Relaxed surfaces of Ba4Ti6O13N (Fmm2)

Miller indices refer to the conventional cell with roughly a = 37.4 Å, b = 5.7 Å, c = 5.7 Å. A slab's termination, or an adsorbate's site, needn't be the most stable one. Unless it was free, the lattice is the bulk crystal's, which may come from another functional.

A (100) slab (4 Ba, 1 N, 13 O and 6 Ti atoms), relaxed in r2SCAN:
24
Lattice="4.0647 0 0 -0.0075 4.0647 0 0 0 31.7676" pbc="T T F"
O 0.034 4.024 7.923
Ba 1.989 2.072 7.985
Ti 3.991 0.073 9.806
O 0.013 1.975 9.83
O 2.083 4.048 9.83
O 0.015 4.042 11.831
Ba 2.023 2.038 11.88
O 0.004 2.023 13.843
Ti 0.004 4.053 13.792
O 2.034 4.057 13.843
Ti 0.004 2.023 15.884
O 2.037 2.024 15.884
N 0.001 4.056 15.884
Ti 2.034 4.057 15.884
O 0.004 2.023 17.925
O 2.034 4.057 17.925
Ti 0.004 4.053 17.976
Ba 2.023 2.038 19.888
O 0.015 4.042 19.936
O 0.013 1.975 21.937
O 2.083 4.048 21.937
Ti 3.991 0.073 21.961
Ba 1.989 2.072 23.783
O 0.034 4.024 23.844

A (100) slab with Ba2NTi4O7 beyond the crystal's formula (6 Ba, 2 N, 20 O and 10 Ti atoms), relaxed in r2SCAN:
38
Lattice="4.0647 0 0 -0.0075 4.0647 0 0 0 42.5572" pbc="T T F"
O 0 4.057 7.922
Ba 2.037 2.024 8.052
Ti 0.001 4.056 9.819
O 0.004 2.024 9.887
O 2.033 4.056 9.887
O 2.037 2.024 11.94
N 0 4.057 11.938
Ti 0.004 2.024 11.971
Ti 2.033 4.057 11.971
O 0.004 2.023 13.991
Ti 0.003 4.054 14.037
O 2.034 4.057 13.991
Ba 2.02 2.041 15.969
O 0.016 4.041 16.007
Ti 3.983 0.082 18.012
O 0.013 1.967 17.991
O 2.09 4.048 17.991
Ba 2.002 2.059 19.868
O 0.025 4.032 19.937
O 2.061 2 22.62
Ba 4.038 0.026 22.69
Ti 1.947 2.114 24.546
O 0.062 2.015 24.566
O 2.042 3.999 24.566
Ba 4.056 0.008 26.588
O 2.052 2.009 26.55
Ti 2.039 2.022 28.52
O 0.005 2.025 28.566
O 2.032 4.056 28.566
Ti 0.005 2.024 30.587
N 2.037 2.024 30.619
O 0.001 4.057 30.617
Ti 2.033 4.056 30.587
O 0.004 2.024 32.67
Ti 2.037 2.024 32.738
O 2.033 4.057 32.67
Ba 0.001 4.056 34.505
O 2.036 2.025 34.635
